Relaxed structures from a DFT study of interstitial F at the (112)[1-10] symmetric tilt grain boundary in C11b MoSi2

They can include metastable forms and reference structures, such as a clean host or a free molecule. Learned potentials proposed many of the starting structures, and made any amorphous part.

A slab (FMo56Si112), relaxed in r2SCAN with the first 20 atoms held:
169
Lattice="9.056 0 0 4.528 9.0347 0 0 0 40.27" pbc="T T F"
Si 5.659 2.78 17.809
Si 10.187 2.78 17.809
Si 5.659 7.297 17.809
Si 10.187 7.297 17.809
Si 3.395 4.061 18.023
Si 7.923 4.061 18.023
Si 7.923 8.578 18.023
Si 12.451 8.578 18.023
Mo 1.131 0.563 19.155
Mo 5.659 0.563 19.155
Mo 5.659 5.081 19.155
Mo 10.187 5.081 19.155
Si 3.395 4.065 20.284
Si 7.923 4.065 20.284
Si 7.923 8.582 20.284
Si 12.451 8.582 20.284
Si 5.659 2.782 20.499
Si 10.187 2.782 20.499
Si 5.659 7.3 20.499
Si 10.187 7.3 20.499
Si 6.12 0.527 6.189
Si 8.028 1.877 6.546
Si 3.39 2.061 6.543
Si 7.925 6.613 6.519
Si 3.393 6.526 6.554
Mo 5.666 2.801 7.325
Mo 10.198 2.825 7.298
Mo 5.658 7.322 7.285
Mo 10.178 7.378 7.256
Si 12.489 8.549 7.825
Si 3.425 4 7.895
Si 7.915 3.954 7.875
Si 7.896 8.519 7.901
Si 1.139 0.606 8.435
Si 5.686 5.127 8.419
Si 10.173 5.103 8.428
Si 5.614 0.589 8.571
Mo 3.401 1.728 9.184
Mo 7.911 1.733 9.187
Mo 3.382 6.253 9.178
Mo 7.934 6.255 9.182
Si 5.66 2.863 9.824
Si 10.186 2.854 9.8
Si 5.653 7.361 9.803
Si 10.19 7.357 9.802
Si 3.39 4.008 10.461
Si 7.926 4.007 10.455
Si 7.914 8.504 10.47
Si 12.449 8.511 10.451
Mo 1.129 0.604 11.123
Mo 5.658 0.602 11.145
Mo 5.659 5.123 11.127
Mo 10.186 5.112 11.137
Si 3.392 1.727 11.766
Si 7.924 1.725 11.769
Si 3.392 6.238 11.764
Si 7.925 6.24 11.759
Si 10.186 2.872 12.446
Si 5.657 7.387 12.447
Si 10.186 7.385 12.448
Si 5.658 2.871 12.455
Mo 3.397 3.995 13.073
Mo 7.919 3.996 13.072
Mo 7.921 8.514 13.072
Mo 12.45 8.514 13.07
Si 1.13 0.597 13.729
Si 5.657 0.595 13.741
Si 5.659 5.116 13.728
Si 10.186 5.114 13.727
Si 3.393 1.744 14.412
Si 7.923 1.744 14.412
Si 3.394 6.26 14.412
Si 7.922 6.26 14.412
Mo 5.658 2.866 15.068
Mo 10.186 2.866 15.063
Mo 5.658 7.383 15.063
Mo 10.186 7.383 15.064
Si 3.394 4.001 15.598
Si 7.922 4.001 15.597
Si 7.922 8.518 15.598
Si 12.45 8.518 15.597
Si 1.13 0.605 16.402
Si 5.659 0.605 16.405
Si 5.659 5.122 16.403
Si 10.186 5.121 16.403
Mo 3.394 1.738 16.955
Mo 7.923 1.738 16.955
Mo 3.394 6.256 16.954
Mo 7.923 6.256 16.954
Mo 3.395 1.741 21.355
Mo 7.923 1.741 21.354
Mo 3.395 6.258 21.355
Mo 7.923 6.258 21.355
Si 1.131 0.606 21.904
Si 5.659 0.606 21.904
Si 5.659 5.124 21.903
Si 10.187 5.124 21.903
Si 3.395 4.003 22.709
Si 7.923 4.003 22.71
Si 7.923 8.521 22.71
Si 12.451 8.521 22.709
Mo 5.659 2.868 23.245
Mo 10.187 2.868 23.245
Mo 5.659 7.385 23.245
Mo 10.187 7.385 23.245
Si 3.395 1.747 23.897
Si 7.923 1.747 23.897
Si 3.395 6.264 23.896
Si 7.923 6.265 23.898
Si 1.131 0.599 24.574
Si 5.659 0.599 24.573
Si 5.659 5.117 24.573
Si 10.186 5.117 24.573
Mo 3.395 4 25.238
Mo 7.923 4 25.238
Mo 7.922 8.517 25.24
Mo 12.451 8.518 25.238
Si 5.659 2.878 25.863
Si 10.187 2.876 25.858
Si 5.659 7.394 25.863
Si 10.187 7.395 25.861
Si 3.396 1.728 26.546
Si 7.92 1.729 26.545
Si 3.395 6.247 26.542
Si 7.924 6.248 26.55
Mo 1.13 0.608 27.178
Mo 5.657 0.608 27.173
Mo 5.66 5.128 27.175
Mo 10.188 5.126 27.174
Si 3.397 4.001 27.836
Si 7.922 4.002 27.838
Si 7.924 8.519 27.844
Si 12.449 8.518 27.837
Si 5.662 2.856 28.513
Si 10.188 2.85 28.492
Si 5.661 7.373 28.515
Si 10.186 7.375 28.503
Mo 3.397 1.73 29.14
Mo 7.924 1.729 29.134
Mo 3.393 6.253 29.134
Mo 7.926 6.253 29.145
Si 1.133 0.602 29.795
Si 5.657 0.607 29.793
Si 5.652 5.132 29.786
Si 10.187 5.127 29.784
Si 3.389 3.982 30.457
Si 7.938 3.987 30.462
Si 7.918 8.498 30.484
Si 12.454 8.501 30.466
Mo 5.655 2.884 31.048
Mo 10.186 2.852 31.054
Mo 5.657 7.356 31.105
Mo 10.19 7.383 31.075
Si 7.9 1.731 31.831
Si 3.404 1.756 31.839
Si 3.396 6.245 31.796
Si 7.934 6.251 31.891
Si 1.128 0.641 32.345
Si 5.658 0.634 32.344
Si 10.213 5.09 32.318
Si 5.755 5.037 32.365
Mo 8.022 3.933 32.947
Mo 3.399 3.993 32.953
Mo 7.925 8.482 32.989
Mo 12.453 8.467 32.965
Si 10.272 3.14 33.695
Si 10.19 7.798 33.766
Si 5.659 7.86 33.8
F 5.114 4.871 34.054

A slab (FMo56Si112), relaxed in r2SCAN with the first 20 atoms held:
169
Lattice="9.056 0 0 4.528 9.0347 0 0 0 40.27" pbc="T T F"
Si 5.659 2.78 17.809
Si 10.187 2.78 17.809
Si 5.659 7.297 17.809
Si 10.187 7.297 17.809
Si 3.395 4.061 18.023
Si 7.923 4.061 18.023
Si 7.923 8.578 18.023
Si 12.451 8.578 18.023
Mo 1.131 0.563 19.155
Mo 5.659 0.563 19.155
Mo 5.659 5.081 19.155
Mo 10.187 5.081 19.155
Si 3.395 4.065 20.284
Si 7.923 4.065 20.284
Si 7.923 8.582 20.284
Si 12.451 8.582 20.284
Si 5.659 2.782 20.499
Si 10.187 2.782 20.499
Si 5.659 7.3 20.499
Si 10.187 7.3 20.499
Si 6.122 0.527 6.189
Si 8.029 1.88 6.545
Si 3.391 2.065 6.542
Si 7.925 6.615 6.519
Si 3.393 6.527 6.553
Mo 5.666 2.802 7.325
Mo 10.198 2.826 7.298
Mo 5.657 7.323 7.285
Mo 10.178 7.379 7.256
Si 12.489 8.549 7.827
Si 3.425 4.002 7.896
Si 7.915 3.955 7.875
Si 7.895 8.519 7.902
Si 1.139 0.608 8.434
Si 5.687 5.128 8.418
Si 10.173 5.104 8.427
Si 5.614 0.59 8.571
Mo 3.401 1.729 9.183
Mo 7.911 1.734 9.187
Mo 3.382 6.254 9.178
Mo 7.934 6.256 9.182
Si 5.66 2.864 9.825
Si 10.186 2.855 9.8
Si 5.653 7.361 9.803
Si 10.19 7.357 9.802
Si 3.39 4.009 10.462
Si 7.926 4.008 10.455
Si 7.914 8.505 10.47
Si 12.449 8.512 10.451
Mo 1.129 0.605 11.123
Mo 5.658 0.603 11.144
Mo 5.659 5.124 11.127
Mo 10.186 5.113 11.138
Si 3.392 1.727 11.766
Si 7.924 1.726 11.769
Si 3.392 6.239 11.764
Si 7.925 6.24 11.759
Si 10.186 2.872 12.447
Si 5.657 7.388 12.448
Si 10.186 7.386 12.448
Si 5.658 2.872 12.456
Mo 3.397 3.996 13.073
Mo 7.919 3.997 13.072
Mo 7.921 8.515 13.072
Mo 12.45 8.515 13.07
Si 1.13 0.598 13.729
Si 5.657 0.596 13.741
Si 5.659 5.116 13.728
Si 10.186 5.115 13.727
Si 3.394 1.745 14.412
Si 7.923 1.745 14.412
Si 3.394 6.261 14.412
Si 7.922 6.261 14.412
Mo 5.658 2.866 15.068
Mo 10.186 2.866 15.063
Mo 5.658 7.384 15.062
Mo 10.186 7.383 15.064
Si 3.395 4.001 15.598
Si 7.922 4.001 15.597
Si 7.922 8.519 15.598
Si 12.451 8.519 15.597
Si 1.13 0.605 16.402
Si 5.659 0.605 16.405
Si 5.659 5.122 16.403
Si 10.187 5.121 16.403
Mo 3.394 1.738 16.955
Mo 7.923 1.738 16.955
Mo 3.395 6.256 16.954
Mo 7.923 6.256 16.954
Mo 3.395 1.741 21.354
Mo 7.923 1.741 21.354
Mo 3.395 6.259 21.354
Mo 7.923 6.259 21.354
Si 1.131 0.607 21.904
Si 5.659 0.607 21.904
Si 5.659 5.124 21.904
Si 10.187 5.124 21.904
Si 3.395 4.004 22.71
Si 7.923 4.004 22.71
Si 7.923 8.521 22.71
Si 12.451 8.521 22.71
Mo 5.659 2.868 23.243
Mo 10.187 2.868 23.244
Mo 5.659 7.386 23.244
Mo 10.187 7.385 23.245
Si 3.395 1.748 23.897
Si 7.922 1.748 23.897
Si 3.395 6.265 23.897
Si 7.923 6.265 23.898
Si 1.131 0.6 24.575
Si 5.659 0.6 24.573
Si 5.659 5.118 24.574
Si 10.187 5.117 24.574
Mo 3.394 4.001 25.237
Mo 7.923 4.001 25.237
Mo 7.922 8.518 25.237
Mo 12.451 8.518 25.237
Si 5.658 2.878 25.862
Si 10.186 2.877 25.86
Si 5.658 7.395 25.862
Si 10.186 7.394 25.862
Si 3.395 1.729 26.545
Si 7.922 1.729 26.545
Si 3.394 6.248 26.549
Si 7.923 6.248 26.549
Mo 1.13 0.609 27.175
Mo 5.659 0.607 27.17
Mo 5.658 5.129 27.173
Mo 10.187 5.127 27.175
Si 3.395 4.001 27.838
Si 7.922 4.001 27.838
Si 7.923 8.521 27.843
Si 12.45 8.521 27.843
Si 5.658 2.854 28.507
Si 10.186 2.852 28.497
Si 5.658 7.373 28.507
Si 10.186 7.372 28.507
Mo 3.393 1.731 29.131
Mo 7.924 1.731 29.131
Mo 3.394 6.252 29.142
Mo 7.924 6.252 29.142
Si 1.131 0.616 29.806
Si 5.659 0.603 29.786
Si 5.659 5.128 29.799
Si 10.186 5.127 29.793
Si 3.394 3.981 30.463
Si 7.923 3.981 30.463
Si 7.915 8.502 30.471
Si 12.459 8.502 30.471
Mo 5.659 2.861 31.038
Mo 10.186 2.869 31.064
Mo 5.659 7.372 31.079
Mo 10.187 7.383 31.085
Si 3.401 1.741 31.842
Si 7.916 1.74 31.842
Si 3.42 6.246 31.866
Si 7.897 6.246 31.866
Si 5.659 0.621 32.343
Si 5.659 5.008 32.319
Si 10.187 5.11 32.328
Si 1.131 0.615 32.364
Mo 3.372 3.961 32.957
Mo 7.945 3.96 32.957
Mo 7.904 8.479 32.963
Mo 12.469 8.479 32.963
Si 10.187 3.202 33.722
Si 5.659 7.618 33.731
Si 10.187 7.796 33.77
F 5.659 6.439 34.87

A slab (FMo56Si112), relaxed in r2SCAN with the first 20 atoms held:
169
Lattice="9.056 0 0 4.528 9.0347 0 0 0 40.27" pbc="T T F"
Si 5.659 2.78 17.809
Si 10.187 2.78 17.809
Si 5.659 7.297 17.809
Si 10.187 7.297 17.809
Si 3.395 4.061 18.023
Si 7.923 4.061 18.023
Si 7.923 8.578 18.023
Si 12.451 8.578 18.023
Mo 1.131 0.563 19.155
Mo 5.659 0.563 19.155
Mo 5.659 5.081 19.155
Mo 10.187 5.081 19.155
Si 3.395 4.065 20.284
Si 7.923 4.065 20.284
Si 7.923 8.582 20.284
Si 12.451 8.582 20.284
Si 5.659 2.782 20.499
Si 10.187 2.782 20.499
Si 5.659 7.3 20.499
Si 10.187 7.3 20.499
Si 3.394 2.139 6.498
Si 7.923 2.139 6.498
Si 3.395 6.656 6.498
Si 7.923 6.656 6.498
Mo 5.659 2.809 7.292
Mo 10.187 2.809 7.292
Mo 5.659 7.326 7.292
Mo 10.187 7.326 7.292
Si 3.395 3.993 7.931
Si 7.923 3.993 7.931
Si 7.923 8.511 7.931
Si 12.451 8.511 7.931
Si 1.131 0.597 8.425
Si 5.659 0.597 8.425
Si 5.659 5.114 8.424
Si 10.187 5.114 8.424
Mo 3.395 1.732 9.191
Mo 7.923 1.732 9.191
Mo 3.395 6.249 9.191
Mo 7.923 6.249 9.191
Si 5.659 2.846 9.805
Si 10.187 2.846 9.805
Si 5.659 7.363 9.805
Si 10.187 7.363 9.805
Si 3.395 3.993 10.47
Si 7.923 3.993 10.47
Si 7.923 8.511 10.47
Si 12.451 8.511 10.47
Mo 1.131 0.601 11.131
Mo 5.659 0.601 11.131
Mo 5.659 5.118 11.131
Mo 10.187 5.118 11.131
Si 3.395 1.725 11.763
Si 7.923 1.725 11.763
Si 3.395 6.242 11.763
Si 7.923 6.242 11.763
Si 5.659 2.868 12.448
Si 10.187 2.868 12.448
Si 5.659 7.385 12.448
Si 10.187 7.385 12.448
Mo 3.395 3.997 13.073
Mo 7.923 3.997 13.073
Mo 7.923 8.514 13.073
Mo 12.451 8.514 13.073
Si 1.131 0.598 13.729
Si 5.659 0.598 13.729
Si 5.659 5.115 13.729
Si 10.187 5.115 13.729
Si 3.395 1.743 14.412
Si 7.923 1.743 14.412
Si 3.395 6.26 14.412
Si 7.923 6.26 14.412
Mo 5.659 2.866 15.064
Mo 10.187 2.866 15.064
Mo 5.659 7.384 15.064
Mo 10.187 7.384 15.064
Si 3.395 4.001 15.598
Si 7.923 4.001 15.598
Si 7.923 8.519 15.598
Si 12.451 8.519 15.598
Si 1.131 0.605 16.402
Si 5.659 0.605 16.402
Si 5.659 5.122 16.402
Si 10.187 5.122 16.402
Mo 3.395 1.738 16.955
Mo 7.923 1.738 16.955
Mo 3.395 6.256 16.955
Mo 7.923 6.256 16.955
Mo 3.395 1.741 21.354
Mo 7.923 1.741 21.354
Mo 3.395 6.258 21.355
Mo 7.923 6.258 21.355
Si 1.131 0.607 21.903
Si 5.659 0.607 21.903
Si 5.659 5.124 21.903
Si 10.187 5.124 21.903
Si 3.395 4.004 22.71
Si 7.923 4.004 22.709
Si 7.923 8.521 22.71
Si 12.451 8.521 22.71
Mo 5.659 2.868 23.244
Mo 10.187 2.868 23.244
Mo 5.659 7.386 23.245
Mo 10.187 7.386 23.245
Si 3.395 1.748 23.896
Si 7.923 1.748 23.896
Si 3.395 6.266 23.897
Si 7.923 6.266 23.897
Si 1.131 0.6 24.574
Si 5.659 0.6 24.573
Si 5.659 5.118 24.573
Si 10.187 5.118 24.573
Mo 3.395 4.002 25.238
Mo 7.923 4.002 25.238
Mo 7.923 8.518 25.239
Mo 12.451 8.518 25.239
Si 5.659 2.879 25.859
Si 10.187 2.878 25.86
Si 5.659 7.396 25.861
Si 10.187 7.395 25.861
Si 3.395 1.73 26.544
Si 7.923 1.73 26.544
Si 3.395 6.248 26.547
Si 7.923 6.248 26.547
Mo 1.131 0.609 27.177
Mo 5.659 0.609 27.173
Mo 5.659 5.13 27.175
Mo 10.187 5.13 27.175
Si 3.395 4.003 27.838
Si 7.924 4.003 27.837
Si 7.923 8.521 27.84
Si 12.451 8.521 27.84
Si 5.659 2.853 28.497
Si 10.187 2.856 28.498
Si 5.659 7.374 28.509
Si 10.187 7.373 28.506
Mo 3.396 1.735 29.132
Mo 7.923 1.735 29.132
Mo 3.397 6.253 29.145
Mo 7.922 6.253 29.145
Si 1.131 0.615 29.8
Si 5.659 0.606 29.79
Si 5.659 5.119 29.783
Si 10.187 5.127 29.793
Si 3.395 3.979 30.467
Si 7.924 3.979 30.467
Si 7.918 8.5 30.468
Si 12.457 8.5 30.468
Mo 5.659 2.857 31.064
Mo 10.187 2.872 31.064
Mo 5.66 7.37 31.093
Mo 10.188 7.384 31.081
Si 3.384 1.731 31.84
Si 7.935 1.731 31.839
Si 3.39 6.25 31.861
Si 7.929 6.249 31.86
Si 5.659 0.617 32.34
Si 5.66 5.09 32.306
Si 10.187 5.121 32.337
Si 1.131 0.609 32.351
Mo 3.396 3.935 32.976
Mo 7.924 3.935 32.975
Mo 7.911 8.483 32.962
Mo 12.463 8.484 32.962
Si 5.66 3.25 33.751
Si 10.188 3.253 33.755
Si 5.658 7.685 33.773
Si 10.187 7.808 33.78
F 5.662 6.587 34.974

A slab (FMo56Si112), relaxed in r2SCAN with the first 20 atoms held:
169
Lattice="9.056 0 0 4.528 9.0347 0 0 0 40.27" pbc="T T F"
Si 5.659 2.78 17.809
Si 10.187 2.78 17.809
Si 5.659 7.297 17.809
Si 10.187 7.297 17.809
Si 3.395 4.061 18.023
Si 7.923 4.061 18.023
Si 7.923 8.578 18.023
Si 12.451 8.578 18.023
Mo 1.131 0.563 19.155
Mo 5.659 0.563 19.155
Mo 5.659 5.081 19.155
Mo 10.187 5.081 19.155
Si 3.395 4.065 20.284
Si 7.923 4.065 20.284
Si 7.923 8.582 20.284
Si 12.451 8.582 20.284
Si 5.659 2.782 20.499
Si 10.187 2.782 20.499
Si 5.659 7.3 20.499
Si 10.187 7.3 20.499
F 5.659 3.651 5.4
Si 3.405 6.65 6.502
Si 7.912 6.649 6.503
Si 3.342 1.964 6.593
Si 7.976 1.963 6.593
Mo 5.658 2.849 7.156
Mo 10.187 2.806 7.324
Mo 10.186 7.322 7.287
Mo 5.658 7.356 7.296
Si 3.382 3.965 7.908
Si 7.935 3.965 7.908
Si 7.933 8.53 7.908
Si 12.439 8.531 7.907
Si 1.131 0.6 8.448
Si 5.658 0.625 8.378
Si 5.659 5.119 8.406
Si 10.187 5.112 8.435
Mo 3.413 1.735 9.203
Mo 7.904 1.735 9.203
Mo 3.397 6.248 9.184
Mo 7.92 6.248 9.184
Si 5.658 2.847 9.803
Si 10.186 2.842 9.823
Si 5.658 7.369 9.806
Si 10.186 7.373 9.796
Si 3.397 3.997 10.464
Si 7.921 3.997 10.463
Si 7.928 8.512 10.466
Si 12.446 8.512 10.466
Mo 1.131 0.603 11.135
Mo 5.659 0.596 11.144
Mo 5.659 5.119 11.12
Mo 10.187 5.119 11.131
Si 3.399 1.722 11.769
Si 7.918 1.722 11.769
Si 3.395 6.243 11.76
Si 7.923 6.243 11.759
Si 5.659 2.869 12.443
Si 5.659 7.386 12.448
Si 10.187 7.388 12.447
Si 10.187 2.868 12.451
Mo 3.395 3.998 13.075
Mo 7.922 3.998 13.075
Mo 7.919 8.51 13.077
Mo 12.455 8.51 13.077
Si 1.131 0.597 13.729
Si 5.659 0.598 13.724
Si 5.659 5.114 13.728
Si 10.187 5.116 13.731
Si 3.395 1.742 14.414
Si 7.922 1.742 14.414
Si 3.395 6.261 14.41
Si 7.922 6.261 14.41
Mo 5.659 2.866 15.066
Mo 10.187 2.866 15.067
Mo 5.659 7.382 15.068
Mo 10.187 7.383 15.067
Si 3.395 4.002 15.598
Si 7.922 4.002 15.598
Si 7.923 8.517 15.598
Si 12.451 8.517 15.598
Si 1.131 0.604 16.402
Si 5.659 0.604 16.401
Si 5.659 5.122 16.401
Si 10.187 5.123 16.402
Mo 3.395 1.738 16.957
Mo 7.923 1.738 16.957
Mo 3.395 6.256 16.956
Mo 7.923 6.256 16.956
Mo 3.395 1.741 21.355
Mo 7.923 1.741 21.355
Mo 3.395 6.258 21.355
Mo 7.923 6.258 21.355
Si 1.131 0.607 21.902
Si 5.659 0.607 21.902
Si 5.659 5.124 21.902
Si 10.187 5.124 21.902
Si 3.395 4.004 22.71
Si 7.923 4.004 22.71
Si 7.923 8.521 22.71
Si 12.451 8.521 22.71
Mo 5.659 2.869 23.246
Mo 10.187 2.869 23.246
Mo 5.659 7.386 23.246
Mo 10.187 7.386 23.246
Si 3.395 1.748 23.897
Si 7.923 1.748 23.897
Si 3.395 6.266 23.897
Si 7.923 6.266 23.897
Si 1.131 0.6 24.573
Si 5.659 0.6 24.573
Si 5.659 5.117 24.573
Si 10.187 5.117 24.573
Mo 3.395 4.001 25.239
Mo 7.923 4.001 25.239
Mo 7.923 8.519 25.239
Mo 12.451 8.519 25.239
Si 5.659 2.878 25.86
Si 10.186 2.878 25.86
Si 5.659 7.396 25.86
Si 10.187 7.396 25.86
Si 3.394 1.731 26.546
Si 7.923 1.731 26.546
Si 3.395 6.248 26.546
Si 7.923 6.248 26.546
Mo 1.131 0.611 27.176
Mo 5.659 0.611 27.176
Mo 5.659 5.128 27.176
Mo 10.187 5.128 27.176
Si 3.395 4.003 27.838
Si 7.923 4.003 27.838
Si 7.923 8.521 27.838
Si 12.451 8.521 27.838
Si 5.659 2.856 28.502
Si 10.187 2.856 28.502
Si 5.659 7.373 28.502
Si 10.187 7.373 28.502
Mo 3.395 1.734 29.139
Mo 7.923 1.734 29.139
Mo 3.395 6.252 29.139
Mo 7.923 6.252 29.139
Si 1.131 0.608 29.79
Si 5.659 0.608 29.79
Si 5.659 5.126 29.79
Si 10.187 5.126 29.79
Si 3.395 3.98 30.468
Si 7.923 3.98 30.468
Si 7.923 8.498 30.468
Si 12.451 8.498 30.468
Mo 5.659 2.865 31.075
Mo 10.187 2.865 31.075
Mo 5.659 7.383 31.075
Mo 10.187 7.383 31.075
Si 3.395 1.732 31.846
Si 7.923 1.732 31.846
Si 3.395 6.25 31.846
Si 7.923 6.25 31.846
Si 1.131 0.609 32.333
Si 5.659 0.609 32.333
Si 5.659 5.127 32.333
Si 10.187 5.127 32.333
Mo 3.395 3.944 32.977
Mo 7.923 3.944 32.977
Mo 7.923 8.461 32.977
Mo 12.451 8.461 32.977
Si 5.658 3.275 33.77
Si 10.186 3.275 33.77
Si 5.658 7.793 33.77
Si 10.186 7.793 33.77

A slab (FMo56Si112), relaxed in r2SCAN with the first 20 atoms held:
169
Lattice="9.056 0 0 4.528 9.0347 0 0 0 40.27" pbc="T T F"
Si 5.659 2.78 17.809
Si 10.187 2.78 17.809
Si 5.659 7.297 17.809
Si 10.187 7.297 17.809
Si 3.395 4.061 18.023
Si 7.923 4.061 18.023
Si 7.923 8.578 18.023
Si 12.451 8.578 18.023
Mo 1.131 0.563 19.155
Mo 5.659 0.563 19.155
Mo 5.659 5.081 19.155
Mo 10.187 5.081 19.155
Si 3.395 4.065 20.284
Si 7.923 4.065 20.284
Si 7.923 8.582 20.284
Si 12.451 8.582 20.284
Si 5.659 2.782 20.499
Si 10.187 2.782 20.499
Si 5.659 7.3 20.499
Si 10.187 7.3 20.499
F 8.899 6.369 5.695
Si 7.947 1.992 6.543
Si 3.389 6.673 6.494
Si 3.415 2.003 6.563
Si 7.503 6.021 6.616
Mo 5.661 2.792 7.295
Mo 10.212 2.781 7.299
Mo 10.182 7.321 7.288
Mo 5.625 7.364 7.3
Si 7.953 3.994 7.819
Si 7.906 8.476 7.834
Si 3.397 3.966 7.911
Si 12.396 8.52 7.939
Si 5.613 0.585 8.428
Si 5.62 5.112 8.438
Si 1.157 0.601 8.459
Si 10.225 5.1 8.461
Mo 3.392 1.73 9.21
Mo 7.918 1.737 9.188
Mo 3.389 6.254 9.188
Mo 7.922 6.255 9.176
Si 5.662 2.84 9.803
Si 10.181 2.842 9.812
Si 5.656 7.365 9.812
Si 10.182 7.366 9.809
Si 7.919 4.005 10.444
Si 7.916 8.516 10.445
Si 3.395 3.99 10.469
Si 12.45 8.518 10.471
Mo 1.126 0.6 11.142
Mo 5.657 0.597 11.136
Mo 5.659 5.119 11.127
Mo 10.185 5.117 11.128
Si 3.395 1.723 11.771
Si 7.918 1.726 11.767
Si 3.393 6.243 11.76
Si 7.922 6.237 11.765
Si 5.658 2.869 12.447
Si 5.658 7.384 12.45
Si 10.184 7.386 12.448
Si 10.184 2.87 12.451
Mo 3.393 3.998 13.074
Mo 7.921 3.997 13.072
Mo 7.921 8.513 13.072
Mo 12.449 8.513 13.075
Si 1.129 0.597 13.734
Si 5.657 0.598 13.731
Si 5.657 5.114 13.728
Si 10.186 5.114 13.731
Si 3.393 1.743 14.413
Si 7.921 1.744 14.412
Si 3.394 6.261 14.411
Si 7.921 6.26 14.411
Mo 5.657 2.866 15.065
Mo 10.186 2.866 15.066
Mo 5.658 7.383 15.065
Mo 10.186 7.384 15.064
Si 3.394 4.002 15.598
Si 7.921 4.002 15.597
Si 7.922 8.518 15.597
Si 12.45 8.519 15.599
Si 1.13 0.604 16.403
Si 5.658 0.605 16.402
Si 5.658 5.122 16.402
Si 10.186 5.122 16.403
Mo 3.394 1.739 16.956
Mo 7.922 1.739 16.956
Mo 3.394 6.256 16.955
Mo 7.922 6.256 16.955
Mo 3.395 1.741 21.355
Mo 7.923 1.741 21.355
Mo 3.395 6.259 21.355
Mo 7.923 6.259 21.355
Si 1.131 0.607 21.903
Si 5.659 0.607 21.903
Si 5.659 5.124 21.903
Si 10.187 5.124 21.903
Si 3.395 4.004 22.71
Si 7.923 4.004 22.71
Si 7.923 8.521 22.71
Si 12.451 8.521 22.71
Mo 5.659 2.869 23.245
Mo 10.187 2.869 23.245
Mo 5.659 7.386 23.245
Mo 10.187 7.386 23.245
Si 3.395 1.749 23.897
Si 7.923 1.749 23.897
Si 3.395 6.266 23.897
Si 7.923 6.266 23.897
Si 1.131 0.601 24.573
Si 5.659 0.601 24.573
Si 5.659 5.118 24.573
Si 10.187 5.118 24.573
Mo 3.395 4.002 25.239
Mo 7.923 4.002 25.239
Mo 7.923 8.519 25.239
Mo 12.451 8.519 25.239
Si 5.659 2.879 25.86
Si 10.186 2.879 25.86
Si 5.659 7.396 25.86
Si 10.187 7.396 25.86
Si 3.394 1.731 26.546
Si 7.923 1.731 26.546
Si 3.395 6.249 26.546
Si 7.923 6.249 26.546
Mo 1.131 0.612 27.176
Mo 5.659 0.612 27.176
Mo 5.659 5.129 27.176
Mo 10.187 5.129 27.176
Si 3.395 4.004 27.838
Si 7.923 4.004 27.838
Si 7.923 8.521 27.838
Si 12.451 8.521 27.838
Si 5.659 2.857 28.502
Si 10.187 2.857 28.502
Si 5.659 7.374 28.502
Si 10.187 7.374 28.502
Mo 3.395 1.735 29.139
Mo 7.923 1.735 29.139
Mo 3.395 6.252 29.139
Mo 7.923 6.252 29.139
Si 1.131 0.609 29.79
Si 5.659 0.609 29.79
Si 5.659 5.126 29.79
Si 10.187 5.126 29.79
Si 3.395 3.981 30.467
Si 7.923 3.981 30.467
Si 7.923 8.498 30.467
Si 12.451 8.498 30.467
Mo 5.659 2.866 31.075
Mo 10.187 2.866 31.075
Mo 5.659 7.383 31.075
Mo 10.187 7.383 31.075
Si 3.395 1.733 31.846
Si 7.923 1.733 31.846
Si 3.395 6.25 31.846
Si 7.923 6.25 31.846
Si 1.131 0.61 32.333
Si 5.659 0.61 32.333
Si 5.659 5.127 32.333
Si 10.187 5.127 32.333
Mo 3.395 3.945 32.977
Mo 7.923 3.945 32.977
Mo 7.923 8.462 32.977
Mo 12.451 8.462 32.977
Si 5.658 3.276 33.77
Si 10.186 3.276 33.77
Si 5.658 7.793 33.77
Si 10.186 7.793 33.77
